Relaxed point defects in SrBaSeTe (R3m)

Each is one defect in a periodic cell, named by the atoms that it adds and removes. Nearby atoms may have rearranged, and its site needn't be the most stable one. Unless it was free, the lattice is the bulk crystal's, which may come from another functional.

Ba in place of one Te atom (Ba13Se12Sr12Te11, charge -2), loosely relaxed in r2SCAN+rVV10:
48
Lattice="-9.3635 2.703 -7.685 -2.3409 -9.4605 -7.685 -11.7044 1.3515 7.685" pbc="T T T"
Ba -11.697 -3.976 -12.096
Ba -11.596 -6.724 -9.787
Te -7.178 -6.767 -9.666
Te -13.954 -2.854 -9.678
Te -9.446 -2.823 -9.67
Sr -18.695 -5.393 -7.825
Sr -11.712 -1.386 -7.759
Sr -14.219 -5.351 -7.484
Sr -9.207 -5.309 -7.489
Se -4.752 -8.063 -6.172
Se -21.016 -4.021 -6.172
Se -9.363 -0.076 -6.171
Se -14.087 -0.02 -6.117
Se -9.342 -8.125 -6.017
Se -16.45 -4.021 -5.992
Se -11.71 -4.02 -6.016
Se -6.958 -4.012 -5.989
Ba -6.949 1.32 -4.419
Ba -11.726 1.343 -4.338
Ba -11.711 -6.758 -4.167
Ba -16.435 -6.753 -4.077
Ba -6.968 -6.786 -4.14
Ba -18.787 -2.737 -4.106
Ba -14.021 -2.657 -4.103
Ba -4.666 -2.691 -4.104
Ba -9.363 -2.634 -4.139
Ba -16.339 1.355 -4.104
Te -14.049 -5.395 -2.004
Te -9.324 -5.378 -2.04
Te -16.393 -1.353 -2.013
Te -2.359 -1.354 -1.967
Te -11.634 -1.255 -2
Te -7.114 -1.186 -1.995
Te -18.722 2.702 -2.005
Te -13.928 2.718 -2.003
Sr -16.417 -4.044 -0.122
Sr -11.682 -4.031 -0.137
Sr -7.022 -4.05 -0.088
Sr -18.736 -0.027 -0.124
Sr -14.02 0.017 -0.099
Sr -4.719 0.016 -0.072
Sr -9.41 -0.178 0.208
Se -14.05 -2.647 1.559
Se -16.339 1.326 1.554
Se -9.371 -2.773 1.696
Se -11.766 1.318 1.713
Ba -11.731 -1.389 3.611
Sr -11.707 1.354 7.637

Ba in place of one Te atom (Ba13Se12Sr12Te11, charge +3, atomic moments summing to 0.3 μB), loosely relaxed in r2SCAN+rVV10:
48
Lattice="-9.3635 2.703 -7.685 -2.3409 -9.4605 -7.685 -11.7044 1.3515 7.685" pbc="T T T"
Ba -11.801 -3.987 -12.045
Te -9.498 -2.966 -9.661
Te -14.037 -2.758 -9.698
Te -7.286 -6.754 -9.644
Ba -10.757 -6.736 -9.057
Sr -18.737 -5.382 -7.859
Sr -11.737 -1.395 -7.786
Sr -14.332 -5.331 -7.669
Sr -8.85 -5.002 -7.23
Se -11.683 -4.237 -6.257
Se -9.525 -7.998 -6.241
Se -9.378 -0.069 -6.155
Se -4.755 -8.076 -6.12
Se -21.106 -4.055 -6.09
Se -14.082 -0.008 -6.102
Se -16.48 -4.038 -6.042
Se -6.727 -3.85 -5.833
Ba -6.947 1.251 -4.528
Ba -11.705 1.351 -4.282
Ba -14.064 -2.709 -4.196
Ba -16.398 1.331 -4.165
Ba -11.759 -6.765 -4.149
Ba -7 -6.767 -4.111
Ba -16.44 -6.749 -4.12
Ba -18.785 -2.77 -4.137
Ba -9.374 -2.618 -4.092
Ba -4.58 -2.588 -4
Te -9.379 -5.372 -2.072
Te -16.412 -1.379 -2.077
Te -11.735 -1.32 -2.056
Te -14.014 2.684 -2.076
Te -14.101 -5.389 -2.041
Te -7.172 -1.084 -1.985
Te -18.742 2.681 -2.042
Te -2.313 -1.31 -1.933
Sr -18.679 0.004 -0.16
Sr -14.047 -8.088 -0.107
Sr -11.748 -4.089 -0.131
Sr -16.359 -4.006 -0.107
Sr -7.057 -4.042 -0.109
Sr -14.064 -0.013 -0.135
Sr -4.713 0.004 -0.066
Sr -9.571 -0.397 0.149
Se -16.322 1.345 1.535
Se -14.047 -2.661 1.61
Se -11.708 1.36 1.561
Se -9.42 -2.85 1.713
Ba -11.756 -1.421 3.622

Ba in place of one Te atom (Ba13Se12Sr12Te11, charge +1, atomic moments summing to 0.2 μB), relaxed in r2SCAN+rVV10:
48
Lattice="-9.3635 2.703 -7.685 -2.3409 -9.4605 -7.685 -11.7044 1.3515 7.685" pbc="T T T"
Ba -11.718 -4.108 -11.891
Te -14.054 -2.704 -9.702
Te -9.428 -2.742 -9.664
Te -7.174 -6.769 -9.612
Ba -10.583 -7.398 -9.327
Sr -18.7 -5.36 -7.86
Sr -11.754 -1.337 -7.776
Sr -14.122 -5.37 -7.718
Sr -9.149 -5.041 -7.438
Se -9.491 -8.016 -6.176
Se -21.062 -4.023 -6.211
Se -9.391 -0.018 -6.194
Se -4.723 -8.082 -6.094
Se -16.419 -4.041 -6.066
Se -11.714 -4.011 -6.055
Se -14.083 0.022 -6.08
Se -6.911 -3.927 -5.957
Ba -6.94 1.316 -4.582
Ba -11.76 -6.717 -4.166
Ba -14.074 -2.67 -4.169
Ba -11.693 1.38 -4.247
Ba -16.445 -6.725 -4.146
Ba -7.021 -6.739 -4.147
Ba -18.815 -2.803 -4.116
Ba -9.383 -2.581 -4.126
Ba -4.654 -2.643 -4.107
Ba -16.389 1.353 -4.141
Te -9.373 -5.339 -2.057
Te -18.737 2.73 -2.051
Te -14.102 -5.368 -2.031
Te -16.428 -1.362 -2.035
Te -11.711 -1.275 -2.001
Te -2.382 -1.306 -1.974
Te -7.131 -1.191 -1.961
Te -14.003 2.704 -2.049
Sr -18.724 0.036 -0.151
Sr -14.063 -8.076 -0.131
Sr -11.754 -4.067 -0.108
Sr -7.042 -4.057 -0.084
Sr -16.387 -4.026 -0.071
Sr -14.067 -0.01 -0.103
Sr -4.689 0.005 -0.042
Sr -9.605 -0.371 0.269
Se -16.32 1.345 1.511
Se -14.059 -2.71 1.635
Se -11.772 1.333 1.665
Se -9.402 -2.864 1.752
Ba -11.78 -1.387 3.61

Sr in place of one Se atom (Ba12Se11Sr13Te12, charge +2), loosely relaxed in r2SCAN+rVV10:
48
Lattice="-9.3635 2.703 -7.685 -2.3409 -9.4605 -7.685 -11.7044 1.3515 7.685" pbc="T T T"
Ba -11.735 -4.016 -11.797
Te -7.007 -6.767 -9.678
Te -11.665 -6.739 -9.72
Te -14.118 -2.735 -9.671
Te -9.36 -2.688 -9.675
Sr -18.168 -5.692 -7.759
Sr -9.365 -5.41 -7.78
Sr -11.768 -1.45 -7.751
Sr -13.948 -5.423 -7.749
Sr -16.371 -1.346 -7.677
Sr -21.079 -4.065 -7.585
Se -4.763 -8.069 -6.074
Se -7.084 -4.092 -6.052
Se -9.366 -0.09 -6.072
Se -9.382 -8.098 -6.01
Se -16.295 -4.084 -5.975
Se -11.702 -4.079 -6.01
Se -14.048 -0.005 -6.018
Ba -11.616 1.4 -4.26
Ba -11.707 -6.762 -4.175
Ba -4.794 -2.77 -4.197
Ba -16.357 -6.775 -4.065
Ba -7.068 -6.754 -4.128
Ba -18.694 -2.687 -4.088
Ba -14.014 -2.693 -4.097
Ba -9.38 -2.748 -4.13
Ba -7.003 1.301 -4.111
Ba -16.359 1.369 -4.1
Te -2.564 -1.484 -2.09
Te -11.677 -1.148 -2.103
Te -13.853 2.623 -2.103
Te -7.086 -1.405 -1.987
Te -16.354 -1.338 -1.968
Te -9.447 -5.456 -1.8
Te -13.956 -5.438 -1.814
Te -18.709 2.79 -1.814
Sr -11.67 -3.434 -0.075
Sr -0.547 -0.316 -0.129
Sr -4.798 -0.01 -0.066
Sr -9.327 0.087 -0.064
Sr -16.418 -4.039 -0.045
Sr -18.726 -0.039 -0.044
Sr -14.027 0.009 -0.034
Se -14.043 -2.648 1.67
Se -9.342 -2.614 1.708
Se -16.337 1.323 1.671
Se -11.699 1.351 1.672
Ba -11.701 -1.324 3.62

Sr in place of one Se atom (Ba12Se11Sr13Te12, charge +4), relaxed in r2SCAN+rVV10:
48
Lattice="-9.3635 2.703 -7.685 -2.3409 -9.4605 -7.685 -11.7044 1.3515 7.685" pbc="T T T"
Ba -11.904 -3.917 -11.651
Te -11.644 -6.726 -9.763
Te -7.021 -6.764 -9.707
Te -9.366 -2.701 -9.704
Te -14.183 -2.703 -9.625
Sr -18.099 -5.73 -7.833
Sr -9.364 -5.409 -7.784
Sr -13.952 -5.426 -7.748
Sr -11.776 -1.443 -7.743
Sr -16.386 -1.354 -7.616
Se -4.665 -8.062 -6.086
Se -7.094 -4.099 -6.062
Se -9.314 -0.013 -6.085
Se -9.382 -8.104 -6.023
Se -16.379 -4.082 -5.959
Se -11.708 -4.076 -6.023
Se -14.046 -0.003 -6.023
Ba -11.614 1.401 -4.295
Ba -11.703 -6.759 -4.229
Ba -7.063 -6.77 -4.158
Ba -4.809 -2.781 -4.231
Ba -9.391 -2.738 -4.16
Ba -16.364 -6.782 -4.081
Ba -14.005 -2.676 -4.125
Ba -16.341 1.371 -4.126
Ba -7.002 1.104 -3.967
Ba -18.541 -2.597 -3.936
Te -2.612 -1.512 -2.121
Te -11.67 -1.102 -2.132
Te -13.809 2.602 -2.131
Te -7.089 -1.477 -1.941
Te -16.304 -1.306 -1.913
Te -13.929 -5.452 -1.757
Te -18.708 2.825 -1.755
Te -9.465 -5.471 -1.727
Sr -0.608 -0.354 -0.221
Sr -11.718 -6.763 -0.05
Sr -11.667 -3.352 -0.15
Sr -4.794 -0.02 -0.059
Sr -9.331 0.086 -0.064
Sr -16.423 -4.038 -0.033
Sr -18.73 -0.044 -0.032
Sr -13.994 0.026 -0.015
Se -14.009 -2.712 1.665
Se -9.381 -2.686 1.725
Se -16.372 1.38 1.666
Se -11.689 1.356 1.668
Ba -11.712 -1.325 3.605

Sr in place of one Se atom (Ba12Se11Sr13Te12, charge +3, atomic moments summing to 0.2 μB), relaxed in r2SCAN+rVV10:
48
Lattice="-9.3635 2.703 -7.685 -2.3409 -9.4605 -7.685 -11.7044 1.3515 7.685" pbc="T T T"
Ba -11.795 -3.981 -11.743
Te -7.012 -6.765 -9.685
Te -11.658 -6.736 -9.73
Te -14.126 -2.728 -9.657
Te -9.363 -2.694 -9.683
Sr -18.135 -5.714 -7.78
Sr -9.362 -5.408 -7.776
Sr -13.953 -5.421 -7.748
Sr -4.724 -5.388 -7.718
Sr -11.768 -1.449 -7.744
Sr -16.36 -1.34 -7.663
Se -4.711 -8.072 -6.075
Se -9.344 -0.047 -6.074
Se -9.382 -8.101 -6.013
Se -16.335 -4.079 -5.972
Se -11.705 -4.078 -6.013
Se -7.088 -4.095 -6.05
Se -14.043 -0.001 -6.023
Ba -11.628 1.394 -4.261
Ba -11.707 -6.762 -4.214
Ba -4.8 -2.774 -4.201
Ba -16.359 -6.779 -4.071
Ba -7.052 -6.767 -4.144
Ba -14.016 -2.677 -4.116
Ba -9.384 -2.73 -4.145
Ba -7.002 1.231 -4.058
Ba -16.348 1.36 -4.116
Ba -18.638 -2.655 -4.03
Te -2.58 -1.491 -2.092
Te -11.679 -1.133 -2.105
Te -13.841 2.613 -2.103
Te -7.083 -1.414 -1.971
Te -16.348 -1.334 -1.946
Te -9.443 -5.457 -1.763
Te -13.957 -5.444 -1.781
Te -18.713 2.796 -1.779
Sr -0.576 -0.335 -0.158
Sr -11.712 -6.763 -0.059
Sr -11.672 -3.392 -0.097
Sr -4.796 -0.01 -0.06
Sr -9.328 0.083 -0.062
Sr -18.73 -0.05 -0.033
Sr -14.024 0.009 -0.029
Se -14.03 -2.676 1.671
Se -9.358 -2.652 1.712
Se -16.353 1.346 1.672
Se -11.699 1.351 1.668
Ba -11.708 -1.322 3.615

Sr in place of one Te atom (Ba12Se12Sr13Te11, charge +2), loosely relaxed in r2SCAN+rVV10:
48
Lattice="-9.3635 2.703 -7.685 -2.3409 -9.4605 -7.685 -11.7044 1.3515 7.685" pbc="T T T"
Ba -11.748 -4.089 -11.856
Te -7.266 -6.772 -9.657
Te -14.079 -2.688 -9.705
Te -9.418 -2.726 -9.689
Sr -10.493 -7.445 -9.173
Sr -18.68 -5.351 -7.877
Sr -14.098 -5.379 -7.773
Sr -11.757 -1.33 -7.779
Sr -9.13 -4.96 -7.432
Se -9.526 -8.006 -6.231
Se -4.729 -8.071 -6.076
Se -16.405 -4.061 -6.08
Se -21.08 -4.049 -6.124
Se -11.716 -4.018 -6.067
Se -14.081 0.033 -6.064
Se -9.384 -0.008 -6.139
Se -6.891 -3.901 -5.935
Ba -6.894 1.262 -4.628
Ba -11.764 -6.712 -4.159
Ba -14.084 -2.683 -4.181
Ba -11.676 1.385 -4.202
Ba -16.433 -6.73 -4.147
Ba -7.034 -6.739 -4.147
Ba -18.774 -2.776 -4.132
Ba -9.392 -2.602 -4.111
Ba -4.638 -2.637 -4.08
Ba -16.402 1.353 -4.144
Te -9.38 -5.341 -2.06
Te -14.012 2.706 -2.069
Te -14.116 -5.375 -2.035
Te -16.416 -1.369 -2.048
Te -11.74 -1.339 -2.031
Te -2.379 -1.291 -1.972
Te -7.144 -1.139 -1.982
Te -18.734 2.742 -2.039
Sr -18.703 0.026 -0.182
Sr -14.077 -8.066 -0.116
Sr -11.771 -4.099 -0.098
Sr -7.05 -4.053 -0.082
Sr -16.39 -4.025 -0.077
Sr -14.051 -0.022 -0.126
Sr -4.687 0.006 -0.036
Sr -9.662 -0.418 0.223
Se -16.288 1.332 1.498
Se -14.062 -2.708 1.645
Se -11.749 1.351 1.639
Se -9.418 -2.863 1.744
Ba -11.78 -1.363 3.615

Sr in place of one Te atom (Ba12Se12Sr13Te11, charge +4), loosely relaxed in r2SCAN+rVV10:
48
Lattice="-9.3635 2.703 -7.685 -2.3409 -9.4605 -7.685 -11.7044 1.3515 7.685" pbc="T T T"
Ba -11.719 -3.905 -12.036
Te -7.135 -6.815 -9.688
Te -14.017 -2.755 -9.741
Te -9.454 -2.747 -9.698
Sr -11.646 -6.764 -7.994
Sr -18.785 -5.379 -7.814
Sr -11.721 -1.35 -7.819
Sr -14.582 -5.12 -7.659
Sr -8.809 -5.063 -7.6
Se -9.55 -8.009 -6.306
Se -11.703 -4.281 -6.33
Se -4.689 -8.1 -6.069
Se -21.124 -4.079 -6.053
Se -14.094 -0.03 -6.119
Se -9.369 -0.008 -6.072
Se -16.57 -3.974 -5.956
Se -6.795 -3.914 -5.946
Ba -11.815 1.292 -4.371
Ba -6.911 1.273 -4.365
Ba -7.014 -6.743 -4.19
Ba -14.075 -2.707 -4.159
Ba -9.354 -2.698 -4.194
Ba -16.404 1.328 -4.152
Ba -16.385 -6.756 -4.139
Ba -18.824 -2.766 -4.059
Ba -4.569 -2.626 -4.11
Ba -11.697 -6.75 -4.027
Te -11.676 -1.301 -2.103
Te -7.07 -1.274 -2.054
Te -13.98 2.712 -2.096
Te -14.066 -5.393 -2.042
Te -9.335 -5.379 -2.046
Te -16.394 -1.356 -2.047
Te -2.297 -1.319 -1.994
Te -18.727 2.692 -2.041
Sr -14.036 0.01 -0.174
Sr -11.721 -4.118 -0.124
Sr -7.042 -4.062 -0.112
Sr -16.327 -4.025 -0.119
Sr -4.695 -0.011 -0.12
Sr -18.673 0.052 -0.123
Sr -9.406 -0.639 0.036
Se -11.493 1.464 1.327
Se -13.991 -2.635 1.568
Se -16.304 1.378 1.565
Se -9.39 -2.918 1.742
Ba -11.703 -1.339 3.546
Sr -11.702 1.358 7.587

Sr in place of one Te atom (Ba12Se12Sr13Te11, charge +3, atomic moments summing to 0.2 μB), loosely relaxed in r2SCAN+rVV10:
48
Lattice="-9.3635 2.703 -7.685 -2.3409 -9.4605 -7.685 -11.7044 1.3515 7.685" pbc="T T T"
Ba -11.747 -4.045 -11.902
Te -7.274 -6.768 -9.659
Te -9.44 -2.752 -9.693
Te -14.068 -2.702 -9.71
Sr -10.316 -7.559 -9.103
Sr -18.688 -5.345 -7.884
Sr -11.763 -1.332 -7.788
Sr -14.166 -5.338 -7.727
Sr -9.117 -4.937 -7.409
Se -9.556 -8.002 -6.247
Se -4.727 -8.068 -6.07
Se -16.425 -4.051 -6.065
Se -21.097 -4.045 -6.109
Se -11.734 -4.046 -6.104
Se -14.091 0.031 -6.07
Se -9.392 0 -6.129
Se -6.886 -3.891 -5.929
Ba -6.885 1.263 -4.659
Ba -16.427 -6.737 -4.153
Ba -14.085 -2.68 -4.169
Ba -11.719 1.369 -4.245
Ba -11.773 -6.707 -4.14
Ba -7.03 -6.724 -4.139
Ba -18.777 -2.78 -4.126
Ba -9.405 -2.612 -4.122
Ba -4.628 -2.633 -4.091
Ba -16.404 1.343 -4.121
Te -9.382 -5.335 -2.062
Te -13.991 2.716 -2.073
Te -14.128 -5.367 -2.031
Te -16.421 -1.373 -2.048
Te -11.716 -1.299 -2.036
Te -2.374 -1.29 -1.976
Te -7.157 -1.14 -1.987
Te -18.741 2.739 -2.033
Sr -18.706 0.021 -0.187
Sr -14.079 -8.061 -0.125
Sr -11.77 -4.097 -0.109
Sr -7.055 -4.068 -0.077
Sr -16.384 -4.007 -0.07
Sr -14.054 -0.014 -0.138
Sr -4.652 -0.015 -0.032
Sr -9.672 -0.449 0.254
Se -16.292 1.336 1.491
Se -14.056 -2.696 1.639
Se -11.732 1.371 1.603
Se -9.419 -2.879 1.756
Ba -11.78 -1.358 3.624
